Relaxed crystal structures

YCoTe (F-43m), relaxed in r2SCAN+rVV10:
{"group": "F-43m", "cell": {"a": 6.242}, "sites": [["Y", "4a", 0, 0, 0], ["Te", "4b", 0.5, 0.5, 0.5], ["Co", "4c", 0.25, 0.25, 0.25]]}

Y2RuTe2 (I-42d), relaxed in r2SCAN+rVV10:
{"group": "I-42d", "cell": {"a": 6.362, "c": 12.732}, "sites": [["Ru", "4a", 0, 0, 0], ["Y", "8d", 0.2719, 0.25, 0.125], ["Te", "8d", 0.7626, 0.25, 0.125]]}

Y7Rh5Te8 (Amm2), relaxed in r2SCAN+rVV10:
{"group": "Amm2", "cell": {"a": 4.537, "b": 18.077, "c": 12.792}, "sites": [["Y", "2a", 0, 0, 0.5], ["Y", "4d", 0, 0.2429, -0.0044], ["Y", "4e", 0.5, 0.1195, 0.2422], ["Y", "4e", 0.5, 0.1229, 0.7621], ["Te", "2a", 0, 0, 0.2498], ["Te", "2a", 0, 0, 0.7516], ["Te", "4d", 0, 0.2497, 0.2479], ["Te", "4e", 0.5, 0.126, 0.4997], ["Te", "4e", 0.5, 0.1257, 0.0012], ["Rh", "2b", 0.5, 0, 0.6257], ["Rh", "4e", 0.5, 0.2567, 0.1317], ["Rh", "4d", 0, 0.1286, 0.3748]]}

Y7Ir5Te8 (Amm2), relaxed in r2SCAN+rVV10:
{"group": "Amm2", "cell": {"a": 4.545, "b": 18.14, "c": 12.845}, "sites": [["Y", "2a", 0, 0, 0.5], ["Y", "4d", 0, 0.241, -0.005], ["Y", "4e", 0.5, 0.1187, 0.2422], ["Y", "4e", 0.5, 0.1229, 0.7641], ["Te", "2a", 0, 0, 0.2521], ["Te", "2a", 0, 0, 0.7498], ["Te", "4d", 0, 0.2483, 0.2467], ["Te", "4e", 0.5, 0.1263, 0.5006], ["Te", "4e", 0.5, 0.1245, 0.0025], ["Ir", "2b", 0.5, 0, 0.626], ["Ir", "4e", 0.5, 0.2578, 0.1328], ["Ir", "4d", 0, 0.1301, 0.3764]]}

YRhTe (P63mc), relaxed in r2SCAN+rVV10:
{"group": "P6_3mc", "cell": {"a": 4.45, "c": 7.538}, "sites": [["Y", "2a", 0, 0, 0.25], ["Rh", "2b", "1/3", "2/3", 0.0663], ["Te", "2b", "1/3", "2/3", 0.4856]]}

Y2Pd3Te3 (Imm2), relaxed in r2SCAN+rVV10:
{"group": "Imm2", "cell": {"a": 4.591, "b": 13.651, "c": 6.48}, "sites": [["Y", "4d", 0, 0.3336, 0], ["Te", "2a", 0, 0, 0.4936], ["Te", "4d", 0, 0.3376, 0.5003], ["Pd", "2b", 0.5, 0, 0.2566], ["Pd", "4d", 0, 0.1667, 0.7489]]}

Y2Pd3Te3 (Cc), relaxed in r2SCAN+rVV10:
{"group": "Cc", "cell": {"a": 7.9, "b": 13.725, "c": 7.946, "beta": 109.41}, "sites": [["Y", "4a", 0, 0.4164, 0], ["Y", "4a", -0.0014, 0.7497, 0.0007], ["Te", "4a", 0.242, 0.0819, 0.7496], ["Te", "4a", 0.256, 0.4201, 0.7504], ["Te", "4a", 0.2511, 0.7493, 0.7528], ["Pd", "4a", 0.3755, 0.0831, 0.1257], ["Pd", "4a", 0.3696, 0.4139, 0.1188], ["Pd", "4a", 0.3746, 0.7497, 0.1272]]}

Y3AgRh2Te4 (I-42d), relaxed in r2SCAN+rVV10:
{"group": "I-42d", "cell": {"a": 9.822, "c": 9.638}, "sites": [["Ag", "4a", 0, 0, 0], ["Y", "4b", 0, 0, 0.5], ["Y", "8d", 0.8626, 0.25, 0.125], ["Rh", "8d", 0.3765, 0.25, 0.125], ["Te", "16e", 0.0818, 0.8231, 0.7932]]}

Y3RhTe4 (I-42d), relaxed in r2SCAN+rVV10:
{"group": "I-42d", "cell": {"a": 9.415, "c": 9.522}, "sites": [["Rh", "4a", 0, 0, 0], ["Y", "4b", 0, 0, 0.5], ["Y", "8d", 0.8589, 0.25, 0.125], ["Te", "16e", 0.0686, 0.8182, 0.7959]]}

Y3RhTe4 (Cc), relaxed in r2SCAN+rVV10:
{"group": "Cc", "cell": {"a": 9.379, "b": 13.371, "c": 8.201, "beta": 124.82}, "sites": [["Rh", "4a", 0.1875, 0.4364, 0.875], ["Y", "4a", 0.9413, 0.1885, 0.376], ["Y", "4a", 0.3096, 0.0576, 0.1155], ["Y", "4a", 0.7517, 0.8747, 0.2472], ["Te", "4a", 0.0025, 0.0092, 0.149], ["Te", "4a", 0.6083, 0.2593, 0.3433], ["Te", "4a", 0.8298, 0.6765, 0.5009], ["Te", "4a", 0.5628, 0.0778, -0.0081]]}

Y3RhTe4 (Amm2), relaxed in r2SCAN+rVV10:
{"group": "Amm2", "cell": {"a": 4.491, "b": 8.913, "c": 12.35}, "sites": [["Y", "2a", 0, 0, 0.5], ["Y", "4e", 0.5, 0.2424, 0.2596], ["Te", "2a", 0, 0, 0.2456], ["Te", "2a", 0, 0, 0.7642], ["Te", "4e", 0.5, 0.249, 0.5052], ["Rh", "2b", 0.5, 0, 0.6438]]}

Y3RhTe4 (R3m), relaxed in r2SCAN+rVV10:
{"group": "R3m", "cell": {"a": 4.492, "c": 42.306}, "sites": [["Y", "3a", 0, 0, 0], ["Y", "3a", 0, 0, 0.76], ["Y", "3a", 0, 0, 0.2433], ["Te", "3a", 0, 0, 0.3782], ["Te", "3a", 0, 0, 0.6233], ["Te", "3a", 0, 0, 0.1279], ["Te", "3a", 0, 0, 0.8751], ["Rh", "3a", 0, 0, 0.6917]]}
